Relaxed structures: amorphous Si69Al31 oxynitride with 65% N

A learned potential made each cell by melting and quenching, and DFT then relaxed it at 0 K.

A cell of the glass, with its volume free (Al13N37O20Si28), relaxed in r2SCAN+rVV10:
98
Lattice="10.2618 0 0 0 10.2618 0 0 0 10.2618" pbc="T T T"
N 2.586 4.382 0.094
Si 5.267 1.275 0.324
O 5.519 9.925 0.269
O 7.82 8.964 0.534
N 3.576 1.387 0.57
N 7.843 4.225 0.567
Al 8.618 7.365 0.704
Al 2.131 2.726 0.942
Si 5.948 6.461 0.856
N 5.266 4.838 1.025
N 2.958 8.874 1.104
Al 7.862 0.46 1.23
N 0.032 2.883 1.421
Si 3.478 4.939 1.419
O 6.427 1.733 1.478
Al 1.497 7.753 1.554
O 10.032 7.572 1.681
O 7.446 6.621 1.782
N 2.921 6.453 1.919
N 5.4 7.645 1.91
Al 6.521 3.559 2.007
Al 9.173 4.33 1.956
Al 3.133 0.259 2.07
O 1.605 1.128 2.17
Si 3.831 7.879 2.265
O 3.123 3.592 2.373
N 9.093 0.555 2.597
Si 0.136 1.654 2.705
Si 6.758 7.845 2.927
O 8.042 3.539 3.043
N 9.715 5.607 3.223
N 6.761 9.592 3.223
O 4.174 1.127 3.36
Si 10.048 7.304 3.395
O 8.543 8.103 3.474
N 1.249 8.166 3.513
N 5.681 3.555 3.726
N 3.835 8.841 3.718
Si 8.412 9.782 3.744
Al 3.998 2.882 3.795
O 6.246 6.896 4.129
Al 5.22 10.13 4.113
N 0.247 2.246 4.282
Si 7.174 3.653 4.44
Si 2.474 8.428 4.68
Si 9.426 5.405 4.882
O 2.832 3.109 5.083
O 7.887 2.283 5.178
Si 1.253 3.184 5.265
N 7.782 5.045 5.33
N 9.154 9.892 5.274
N 9.906 7.078 5.418
N 0.605 4.755 5.579
Si 6.73 6.459 5.582
Al 9.551 1.412 5.668
N 6.049 0.22 5.834
N 2.637 7.024 5.783
O 2.411 9.699 5.808
Si 1.118 6.312 6.142
Si 9.041 8.449 6.227
Si 6.905 1.589 6.331
N 7.389 7.88 6.291
N 5.337 5.926 6.428
O 0.618 2.334 6.688
N 5.863 2.875 6.654
Si 3.997 6.95 6.95
Si 6.254 9.092 6.859
N 4.609 8.59 6.98
Si 3.409 9.871 7.096
O 8.342 1.193 7.226
Si 5.847 4.551 7.3
N 3.658 1.197 7.683
O 0.733 6.537 7.682
O 1.997 4.174 7.788
Si 4.796 2.399 7.947
N 9.569 8.896 7.891
Si 0.851 3.114 8.169
N 4.512 4.094 8.335
N 7.122 4.703 8.342
N 6.928 9.605 8.36
Si 8.509 0.018 8.479
N 3.357 6.556 8.511
O 2.624 9.445 8.545
Si 10.223 7.451 8.744
Si 3.072 4.891 8.829
N 9.705 3.627 8.95
Al 2.688 0.856 9.261
N 5.81 2.156 9.301
Si 8.49 4.827 9.301
N 1.219 1.934 9.409
N 9.099 6.439 9.506
N 6.049 7.194 9.631
Al 2.855 8.015 9.579
Al 6.126 3.963 9.723
Si 6.437 8.786 9.779
N 8.822 0.932 9.911
O 1.108 7.795 9.892
Si 9.859 2.284 10.074

A cell of the glass, with its volume free (Al13N37O20Si28), relaxed in r2SCAN+rVV10:
98
Lattice="10.2756 0 0 0 10.2756 0 0 0 10.2756" pbc="T T T"
N 6.916 4.315 0.244
N 1.567 10.127 0.167
N 8.187 10.065 0.214
Si 1.261 8.457 0.531
N 5.287 8.574 0.514
Si 4.678 10.271 0.539
Si 2.533 3.795 0.623
Al 7.898 6.039 0.657
O 1.975 2.324 1.017
N 1.107 4.838 0.951
N 4.179 3.769 1.237
Si 7.504 0.757 1.449
N 5.806 1.069 1.373
O 2.435 7.689 1.409
Si 8.616 8.953 1.465
Si 1.951 0.801 1.564
O 8.258 2.215 1.591
N 10.211 8.504 1.598
Si 7.589 3.655 1.671
N 3.532 0.018 1.888
O 8.735 4.819 1.9
N 7.675 7.441 1.907
Si 5.956 7.755 1.887
O 5.439 6.187 2.059
Al 5.065 2.605 2.248
Si 0.116 4.783 2.377
Al 3.263 8.497 2.625
N 7.901 9.961 2.687
N 6.514 3.741 3.028
N 1.201 0.784 3.056
O 10.167 6.271 3.082
N 5.131 8.55 3.194
Al 4.747 0.158 3.331
Al 0.295 7.974 3.286
Si 5.565 5.263 3.424
N 0.126 3.686 3.665
Al 8.358 6.665 3.722
O 1.895 8.481 3.841
N 5.067 1.857 3.999
O 4.112 4.914 3.977
Si 1.838 10.097 4.334
Al 0.738 2.056 4.419
N 6.555 6.37 4.409
N 9.1 8.262 4.517
Al 8.095 9.95 4.463
Si 6.573 2.562 4.558
N 3.47 0.008 4.717
O 7.709 1.429 4.72
Si 5.691 7.878 4.686
O 2.553 2.609 4.805
Al 2.864 4.395 5.088
Si 3.805 1.561 5.249
Si 10.247 4.517 5.221
O 1.394 5.275 5.348
N 0.715 0.382 5.445
N 8.973 5.705 5.408
O 6.596 9.099 5.389
O 4.36 7.559 5.506
N 6.319 3.677 5.762
Si 9.318 7.393 6.039
O 10.217 3.097 6.132
Al 7.121 5.326 6.165
N 4.536 1.829 6.73
N 0.459 8.007 6.712
N 3.451 4.195 6.761
Si 5.02 3.582 6.921
O 5.478 5.675 6.944
Si 0.51 9.792 6.897
Si 4.437 6.931 7.02
N 8.037 7.605 7.192
Al 6.671 8.994 7.27
N 9.534 0.363 7.624
N 2.886 6.628 7.59
Al 10.157 2.124 7.677
N 2.006 9.542 7.807
N 7.809 4.94 7.86
Si 1.717 7.837 7.906
Si 2.58 4.95 7.971
N 5.198 8.12 7.959
N 6.584 0.359 8.095
Si 5.192 1.293 8.203
O 1.475 1.833 8.43
O 0.952 4.958 8.356
Si 8.197 6.455 8.471
N 5.652 3.193 8.602
Al 8.234 0.583 8.832
O 8.517 2.48 8.812
Si 7.371 3.702 8.885
Si 2.252 0.491 8.972
N 4.014 0.686 9.361
N 3.156 4.243 9.394
N 1.203 7.401 9.483
Si 5.468 7.474 9.465
O 7.082 7.076 9.593
O 4.896 5.991 9.746
Si 0.601 5.794 9.758
N 9.247 6.099 9.769
Si 4.819 4.346 9.978

A cell of the glass, with its volume free (Al13N39O21Si30), relaxed in r2SCAN+rVV10:
103
Lattice="10.5859 0 0 0 10.5859 0 0 0 10.5859" pbc="T T T"
Si 4.108 1.585 0.314
N 7.018 2.316 0.296
Si 2.634 3.491 0.512
N 10.134 5.825 0.608
Si 4.962 9.943 0.641
Si 3.879 5.974 0.688
Si 8.487 5.413 0.815
Si 2.236 8.473 0.809
N 6.664 9.952 0.948
N 4.319 3.112 0.962
O 2.813 7.063 1.254
O 8.951 3.881 1.484
N 9.435 9.425 1.464
N 4.14 0.462 1.6
N 1.551 3.381 1.787
Al 0.1 4.493 1.813
Al 7.724 2.663 1.925
O 7.825 6.331 1.93
O 1.552 9.241 2.074
Si 7.904 9.825 2.146
N 4.432 5.398 2.188
Si 4.951 3.795 2.374
O 8.145 0.977 2.584
Si 10.572 9.018 2.675
N 6.497 3.526 2.993
Al 3.915 0.351 3.338
O 4.759 7.778 3.288
Al 8.341 7.095 3.418
N 10.254 7.539 3.417
N 7.426 8.789 3.42
Al 2.017 2.765 3.483
O 3.982 3.13 3.556
N 0.106 4.923 3.62
Si 3.989 6.351 3.565
O 2.395 6.56 3.674
O 10.397 10.257 3.796
N 2.484 1.031 4.055
O 8.697 3.314 4.109
Si 0.803 6.427 4.095
Si 5.851 8.719 4.118
Al 8.923 1.369 4.166
O 5.153 10.183 4.219
N 0.075 2.039 4.413
Si 7.285 4.2 4.368
Si 0.959 0.545 4.624
Si 10.279 3.704 4.703
N 7.441 5.883 4.657
N 4.628 5.393 4.957
Si 3.854 3.814 5.115
N 2.187 3.584 5.153
N 7.622 1.005 5.411
N 5.798 7.896 5.604
Si 6.05 6.164 5.703
O 0.932 6.56 5.68
N 6.993 3.686 6.014
N 1.42 10.479 6.062
Si 6.361 2.057 6.189
N 4.567 2.56 6.18
Al 2.81 1.111 6.291
N 10.229 4.163 6.401
Si 7.813 0.073 6.844
Al 1.449 3.637 6.801
Al 0.013 6.017 6.967
Al 8.472 4.184 7.094
Si 6.194 8.116 7.218
O 10.313 8.415 7.166
N 7.722 8.952 7.276
O 9.358 0.599 7.376
O 8.859 6.283 7.361
Al 0.418 9.984 7.42
N 6.37 0.818 7.47
O 1.724 2.034 7.542
N 6.169 6.403 7.547
N 2.805 4.53 7.649
O 3.677 0.437 7.65
Al 4.241 3.488 7.839
Si 8.944 7.891 7.787
Si 5.072 0.045 8.254
N 5.212 8.916 8.343
N 8.234 2.948 8.441
O 3.007 7.173 8.577
N 0.684 6.007 8.66
Si 9.221 1.621 8.809
Si 2.343 5.658 8.785
N 5.613 3.962 8.863
Si 1.375 1.439 9.1
Si 6.042 5.627 9.137
N 0.745 10.451 9.167
Si 4.22 7.926 9.317
O 0.011 2.344 9.358
O 9.302 7.907 9.449
Si 7.091 3.447 9.609
N 8.541 0.359 9.764
N 5.243 0.589 9.906
N 2.676 2.047 10.05
Si 0.011 6.828 9.966
N 7.447 5.103 10.07
N 5.041 6.634 10.134
N 2.794 5.01 10.337
Al 9.916 9.684 10.255
Si 7.036 0.685 10.446
O 0.91 8.145 10.469
N 3.676 9.014 10.56

A cell of the glass, with its volume free (Al13N37O20Si28), relaxed in r2SCAN+rVV10:
98
Lattice="10.2644 0 0 0 10.2644 0 0 0 10.2644" pbc="T T T"
Si 0.765 1.085 0.006
Si 1.137 6.256 0.048
O 6.226 0.92 0.119
O 2.46 7.291 0.403
O 2.644 3.513 0.478
N 6 3.639 0.623
N 1.731 10.08 0.583
Si 5.12 2.151 0.671
Si 4.027 7.515 1.135
Si 8.896 2.85 1.271
O 6.913 6.336 1.26
N 0.301 2.167 1.425
N 8.369 8.881 1.372
N 8.152 1.356 1.535
Al 1.345 3.682 1.551
N 0.797 5.491 1.557
Al 6.802 4.638 1.883
O 4.454 2.136 2.147
N 8.599 4.285 2.146
N 3.967 8.981 2.082
Si 2.451 9.817 2.124
N 4.077 6.156 2.199
Al 7.317 7.709 2.326
Si 8.394 10.241 2.443
Al 2.407 5.607 2.773
O 1.513 8.755 2.924
N 2.202 1.026 3.069
Si 9.403 5.544 3.078
Si 0.471 1.317 3.244
O 6.976 9.832 3.181
Si 3.297 2.381 3.285
N 2.146 3.778 3.289
O 6.019 4.61 3.499
N 8.473 6.93 3.5
N 9.614 0.087 3.601
Si 5.057 5.997 3.585
N 5.963 7.466 3.78
Al 4.537 8.803 3.903
O 1.679 6.457 4.001
N 10.262 2.466 4.383
Si 1.707 8.002 4.37
N 10.018 5.058 4.539
Si 6.696 0.179 4.722
N 4.195 2.505 4.698
Si 0.934 3.866 4.743
Al 5.919 3.235 4.832
Si 7.434 7.431 4.837
N 7.281 1.801 4.928
O 4.137 5.69 4.863
N 5.039 10.224 4.925
N 3.256 8.182 5.075
O 0.504 8.381 5.313
Si 8.872 2.277 5.51
Al 9.583 9.587 5.469
Si 3.992 1.097 5.64
N 7.571 9.116 5.567
Si 3.669 6.818 5.981
O 2.47 0.901 6.144
Al 9.058 5.267 6.1
N 7.484 6.316 6.087
O 8.602 3.61 6.363
N 1.341 3.71 6.417
N 5.677 4.225 6.366
N 9.77 1.123 6.541
O 2.45 6.154 6.817
O 4.804 1.594 7.025
Al 1.259 1.89 6.964
Si 6.238 5.668 7.078
N 4.961 6.927 7.171
Si 4.872 3.245 7.434
O 9.823 6.135 7.417
N 9.438 9.007 7.368
Si 2.096 4.769 7.555
Al 7.273 9.066 7.559
Si 9.179 0.325 7.934
O 5.515 9.366 8.041
N 3.412 3.768 8.129
Si 9.48 7.494 8.119
N 7.533 0.554 8.331
Si 4.532 8.075 8.419
O 3.011 8.619 8.364
O 6.104 2.774 8.457
Al 5.541 0.877 8.61
N 6.802 5.314 8.698
N 1.379 1.898 8.89
O 1.438 5.292 9.042
N 7.978 7.884 9.053
Si 2.871 2.668 9.375
Si 6.937 3.787 9.434
N 0.221 7.699 9.641
N 9.56 0.223 9.696
N 4.11 1.597 9.683
Al 1.897 8.719 9.656
N 8.38 2.887 9.844
Al 6.653 6.743 9.821
Si 7.867 1.179 10.034
N 4.998 7.539 9.983
Si 9.083 8.755 10.172

A cell of the glass, with its volume free (Al13N39O21Si30), relaxed in r2SCAN+rVV10:
103
Lattice="10.4439 0 0 0 10.4439 0 0 0 10.4439" pbc="T T T"
Si 6.22 2.726 0.079
N 7.712 1.893 0.154
Si 1.317 6.293 0.247
Al 2.829 9.817 0.197
O 2.073 1.024 0.513
O 10.429 7.237 0.468
N 6.496 4.324 0.655
Si 6.774 8.566 0.795
N 5.8 7.14 0.881
N 10.221 2.862 1.026
N 5.111 2.128 1.313
N 1.545 9.179 1.398
Si 5.005 0.378 1.506
O 8.828 5.582 1.515
Al 8.69 2.119 1.651
Si 9.329 7.089 1.741
N 8.293 8.403 1.664
O 1.968 6.25 1.812
Si 7.496 4.758 1.956
N 6.396 9.898 1.96
Si 1.893 0.267 2.159
N 2.619 3.447 2.32
Al 0.964 2.772 2.442
Si 4.341 3.312 2.373
N 4.355 5.126 2.378
Si 5.381 6.512 2.444
O 8.772 0.714 2.647
N 3.65 10.421 2.594
Al 1.479 7.913 2.689
Si 7.94 9.743 2.725
O 8.102 3.396 2.827
Si 2.718 5.066 2.831
N 6.795 5.782 3.08
N 10.324 7.145 3.074
N 0.903 1.084 3.154
O 0.201 3.92 3.521
N 4.815 7.708 3.53
Si 3.907 9.18 3.819
O 4.854 2.853 3.868
Si 9.239 3.576 4.238
Al 9.931 0.663 4.313
N 2.316 8.475 4.257
O 8.51 9.536 4.269
Si 10.257 6.22 4.447
N 2.22 5.441 4.486
N 8.922 5.189 4.715
Si 7.274 5.701 4.71
N 9.278 2.197 5.193
Si 5.53 7.82 5.161
N 4.974 9.527 5.179
O 6.436 4.439 5.309
N 7.143 7.289 5.277
Si 5.334 3.249 5.363
O 0.321 10.11 5.534
N 10.364 7.47 5.627
Al 8.595 8.357 5.625
Si 1.188 8.781 5.619
Al 2.876 6.81 5.748
Si 2.379 4.324 5.895
O 1.593 2.879 5.953
N 5.939 1.828 6.157
N 4.673 6.718 6.163
Si 4.944 0.4 6.287
O 3.413 0.96 6.273
N 4.034 3.765 6.386
N 2.188 8.17 6.841
Si 2.331 1.885 7.049
Al 9.245 2.408 7.037
N 1.816 5.485 7.013
O 8.227 8.991 7.148
O 9.326 5.629 7.332
Al 0.238 6.677 7.329
N 7.833 3.511 7.472
Si 6.778 2.21 7.639
Si 5.158 6.488 7.8
O 5.363 10.341 7.772
O 1.399 0.897 7.886
N 8.004 1.016 8.02
Si 4.321 3.558 8.165
Si 8.088 5.049 8.155
N 6.706 6.05 8.432
Si 2.739 8.04 8.431
N 2.707 2.974 8.515
O 10.339 7.88 8.483
Si 8.188 9.712 8.545
N 4.474 7.954 8.559
Al 2.403 5.049 8.711
N 4.328 5.178 8.788
N 10.14 2.526 8.896
N 5.608 2.642 8.864
Si 5.316 9.357 9.068
O 2.028 9.298 9.224
Al 1.44 1.802 9.413
Si 8.902 1.369 9.481
N 2.265 6.765 9.47
O 8.823 4.77 9.643
N 6.931 9.083 9.58
N 9.479 10.211 9.645
Al 0.275 8.888 9.8
Si 10.012 3.794 10.088
O 0.997 4.763 10.089
Al 5.841 5.727 10.083
N 4.574 10.07 10.439
